Relaxed point defects in Fe5Ni6Ga (Immm)

Each is one defect in a periodic cell, named by the atoms that it adds and removes. Nearby atoms may have rearranged, and its site needn't be the most stable one. Unless it was free, the lattice is the bulk crystal's, which may come from another functional.

One Fe vacancy (Fe39Ga8Ni48, net moment 143.7 μB), relaxed in r2SCAN:
95
Lattice="7.2091 6.9498 0 14.4182 0 0 0 0 -10.8565" pbc="T T T"
Ni 5.408 1.798 -10.855
Ni 9.01 1.798 -10.855
Ni 12.617 5.151 -10.855
Ni 16.219 5.151 -10.855
Ni 12.61 1.772 -10.848
Ni 16.227 1.772 -10.848
Ga 3.605 3.475 -10.846
Ga 7.209 3.495 -10.846
Ga 10.814 3.475 -10.846
Ga 14.418 3.455 -10.846
Ni 5.401 5.177 -10.848
Ni 9.017 5.177 -10.848
Fe 1.71 0 -9.062
Fe 5.424 0 -9.125
Fe 8.995 0 -9.125
Fe 12.708 0 -9.062
Ni 3.597 1.727 -9.033
Ni 10.822 1.727 -9.033
Ni 7.209 1.771 -9.036
Ni 14.418 1.76 -9.023
Ni 7.209 5.19 -9.023
Ni 10.806 5.223 -9.033
Ni 14.418 5.179 -9.036
Ni 18.031 5.223 -9.033
Fe 5.398 3.48 -8.943
Fe 9.02 3.48 -8.943
Fe 12.607 3.47 -8.943
Fe 16.229 3.47 -8.943
Fe 3.6 0 -7.32
Fe 7.209 0 -7.341
Fe 10.818 0 -7.32
Ni 1.791 1.703 -7.251
Ni 5.406 1.71 -7.254
Ni 9.012 1.71 -7.254
Ni 12.627 1.703 -7.251
Ni 9.001 5.247 -7.251
Ni 12.615 5.24 -7.254
Ni 16.221 5.24 -7.254
Ni 19.836 5.247 -7.251
Fe 3.605 3.475 -7.179
Fe 7.209 3.479 -7.169
Fe 10.814 3.475 -7.179
Fe 14.418 3.471 -7.169
Ga 1.738 0 -5.484
Ga 12.68 0 -5.484
Ga 5.411 0 -5.424
Ga 9.008 0 -5.424
Ni 3.596 1.676 -5.432
Ni 7.209 1.68 -5.429
Ni 10.822 1.676 -5.432
Ni 14.418 1.708 -5.431
Fe 5.4 3.467 -5.434
Fe 9.018 3.467 -5.434
Fe 12.609 3.483 -5.434
Fe 16.227 3.483 -5.434
Ni 7.209 5.242 -5.431
Ni 10.805 5.274 -5.432
Ni 14.418 5.27 -5.429
Ni 18.031 5.274 -5.432
Fe 3.605 3.475 -3.695
Fe 7.209 3.481 -3.702
Fe 10.814 3.475 -3.695
Fe 14.418 3.468 -3.702
Ni 1.804 1.712 -3.615
Ni 5.404 1.716 -3.606
Ni 9.014 1.716 -3.606
Ni 12.614 1.712 -3.615
Ni 9.013 5.238 -3.615
Ni 12.613 5.234 -3.606
Ni 16.223 5.234 -3.606
Ni 19.823 5.238 -3.615
Fe 0 0 -3.542
Fe 3.59 0 -3.539
Fe 7.209 0 -3.504
Fe 10.828 0 -3.539
Fe 5.403 3.483 -1.905
Fe 9.015 3.483 -1.905
Fe 12.612 3.467 -1.905
Fe 16.224 3.467 -1.905
Fe 1.797 0 -1.752
Fe 12.621 0 -1.752
Ni 3.606 1.757 -1.825
Ni 7.209 1.777 -1.821
Ni 10.812 1.757 -1.825
Ni 14.418 1.762 -1.825
Ni 7.209 5.188 -1.825
Ni 10.815 5.193 -1.825
Ni 14.418 5.173 -1.821
Ni 18.021 5.193 -1.825
Fe 5.412 0 -1.732
Fe 9.006 0 -1.732
Fe 0 0 -0.008
Fe 3.62 0 -0.013
Fe 7.209 0 -0.008
Fe 10.798 0 -0.013

One Ni vacancy (Fe40Ga8Ni47, net moment 145.9 μB), relaxed in r2SCAN:
95
Lattice="7.2091 6.9498 0 14.4182 0 0 0 0 -10.8565" pbc="T T T"
Fe 1.798 0.004 -9.121
Fe 12.62 0.004 -9.121
Fe 12.633 6.943 -9.111
Fe 16.204 6.943 -9.111
Ni 3.627 1.757 -9.042
Ni 7.209 1.766 -9.028
Ni 10.791 1.757 -9.042
Ni 14.418 1.774 -9.036
Fe 12.606 3.476 -8.951
Fe 16.23 3.476 -8.951
Ni 7.209 5.204 -9.028
Ni 10.814 5.198 -9.031
Ni 14.418 5.16 -9.019
Ni 18.023 5.198 -9.031
Fe 5.413 3.485 -8.943
Fe 9.006 3.485 -8.943
Fe 14.418 0.075 -7.316
Ni 1.843 1.721 -7.281
Ni 12.575 1.721 -7.281
Fe 10.822 6.947 -7.325
Fe 14.418 6.933 -7.33
Fe 18.015 6.947 -7.325
Ni 5.417 1.715 -7.245
Ni 9.001 1.715 -7.245
Fe 3.635 3.484 -7.165
Fe 7.209 3.495 -7.155
Fe 10.783 3.484 -7.165
Ni 12.619 5.206 -7.242
Ni 16.218 5.206 -7.242
Ni 9.003 5.265 -7.247
Ni 19.833 5.265 -7.247
Fe 14.418 3.397 -7.125
Ga 1.754 0.09 -5.428
Ga 12.664 0.09 -5.428
Ni 3.622 1.678 -5.428
Ni 7.209 1.694 -5.428
Ni 10.797 1.678 -5.428
Fe 12.58 3.437 -5.428
Fe 16.256 3.437 -5.428
Fe 5.428 3.495 -5.428
Fe 8.99 3.495 -5.428
Ni 14.418 5.189 -5.428
Ni 7.209 5.329 -5.428
Ni 10.796 5.286 -5.428
Ni 18.04 5.286 -5.428
Ga 12.638 6.93 -5.428
Ga 16.198 6.93 -5.428
Fe 14.418 3.397 -3.731
Fe 3.635 3.484 -3.692
Fe 7.209 3.495 -3.701
Fe 10.783 3.484 -3.692
Ni 1.843 1.721 -3.575
Ni 5.417 1.715 -3.611
Ni 9.001 1.715 -3.611
Ni 12.575 1.721 -3.575
Ni 12.619 5.206 -3.615
Ni 16.218 5.206 -3.615
Ni 9.003 5.265 -3.61
Ni 19.833 5.265 -3.61
Fe 14.418 0.075 -3.541
Fe 10.822 6.947 -3.531
Fe 14.418 6.933 -3.527
Fe 18.015 6.947 -3.531
Fe 5.413 3.485 -1.914
Fe 9.006 3.485 -1.914
Fe 12.606 3.476 -1.905
Fe 16.23 3.476 -1.905
Ni 3.627 1.757 -1.815
Ni 7.209 1.766 -1.828
Ni 10.791 1.757 -1.815
Ni 14.418 1.774 -1.821
Ni 7.209 5.204 -1.828
Ni 10.814 5.198 -1.826
Ni 14.418 5.16 -1.838
Ni 18.023 5.198 -1.826
Fe 1.798 0.004 -1.736
Fe 12.62 0.004 -1.736
Fe 12.633 6.943 -1.746
Fe 16.204 6.943 -1.746
Fe 3.617 0.002 0
Fe 10.801 0.002 0
Fe 14.418 0.006 0
Ni 5.42 1.79 0
Ni 8.998 1.79 0
Ni 12.608 1.794 0
Ni 16.228 1.794 0
Ga 3.616 3.477 0
Ga 7.209 3.488 0
Ga 10.802 3.477 0
Ga 14.418 3.475 0
Ni 5.405 5.165 0
Ni 9.013 5.165 0
Ni 12.615 5.156 0
Ni 16.221 5.156 0
Fe 14.418 6.938 0

One Ga vacancy (Fe40Ga7Ni48, net moment 147.2 μB), relaxed in r2SCAN:
95
Lattice="7.2091 6.9498 0 14.4182 0 0 0 0 -10.8565" pbc="T T T"
Fe 1.802 0 -9.098
Fe 5.404 0 -9.11
Fe 9.011 0 -9.135
Fe 12.619 0 -9.11
Ni 3.605 1.747 -9.024
Ni 14.418 1.747 -9.024
Ni 7.208 1.765 -9.033
Ni 10.815 1.765 -9.033
Ni 7.209 5.203 -9.024
Ni 10.814 5.203 -9.024
Ni 14.417 5.184 -9.033
Ni 18.024 5.184 -9.033
Fe 5.407 3.475 -8.941
Fe 9.011 3.486 -8.942
Fe 12.616 3.475 -8.941
Fe 16.22 3.464 -8.942
Fe 0.089 0 -7.257
Fe 3.515 0 -7.257
Fe 7.199 0 -7.344
Fe 10.824 0 -7.344
Ni 9.011 1.709 -7.252
Ni 16.22 5.241 -7.252
Ni 1.802 1.721 -7.233
Ni 5.391 1.702 -7.247
Ni 12.632 1.702 -7.247
Fe 3.608 3.479 -7.157
Fe 7.205 3.471 -7.157
Fe 10.817 3.471 -7.157
Fe 14.414 3.479 -7.157
Ni 9.011 5.229 -7.233
Ni 12.6 5.248 -7.247
Ni 19.841 5.248 -7.247
Ga 5.376 0 -5.428
Ga 9.011 0 -5.428
Ga 12.647 0 -5.428
Ni 3.549 1.663 -5.428
Ni 7.202 1.667 -5.428
Ni 10.821 1.667 -5.428
Ni 14.473 1.663 -5.428
Fe 5.407 3.475 -5.428
Fe 9.011 3.471 -5.428
Fe 12.616 3.475 -5.428
Fe 16.22 3.479 -5.428
Ni 7.264 5.287 -5.428
Ni 10.758 5.287 -5.428
Ni 14.411 5.283 -5.428
Ni 18.03 5.283 -5.428
Fe 3.608 3.479 -3.7
Fe 7.205 3.471 -3.7
Fe 10.817 3.471 -3.7
Fe 14.414 3.479 -3.7
Fe 0.089 0 -3.6
Fe 3.515 0 -3.6
Ni 1.802 1.721 -3.623
Ni 5.391 1.702 -3.61
Ni 9.011 1.709 -3.604
Ni 12.632 1.702 -3.61
Ni 9.011 5.229 -3.623
Ni 12.6 5.248 -3.61
Ni 16.22 5.241 -3.604
Ni 19.841 5.248 -3.61
Fe 7.199 0 -3.512
Fe 10.824 0 -3.512
Fe 5.407 3.475 -1.915
Fe 9.011 3.486 -1.915
Fe 12.616 3.475 -1.915
Fe 16.22 3.464 -1.915
Fe 1.802 0 -1.759
Ni 3.605 1.747 -1.833
Ni 14.418 1.747 -1.833
Ni 7.208 1.765 -1.823
Ni 10.815 1.765 -1.823
Ni 7.209 5.203 -1.833
Ni 10.814 5.203 -1.833
Ni 14.417 5.184 -1.823
Ni 18.024 5.184 -1.823
Fe 5.404 0 -1.747
Fe 9.011 0 -1.721
Fe 12.619 0 -1.747
Fe 3.609 0 0
Fe 7.221 0 0
Fe 10.801 0 0
Fe 14.414 0 0
Ni 5.412 1.787 0
Ni 9.011 1.81 0
Ni 12.611 1.787 0
Ni 16.22 1.787 0
Ga 3.61 3.461 0
Ga 7.204 3.488 0
Ga 10.819 3.488 0
Ga 14.413 3.461 0
Ni 16.22 5.14 0
Ni 5.402 5.163 0
Ni 9.011 5.163 0
Ni 12.621 5.163 0
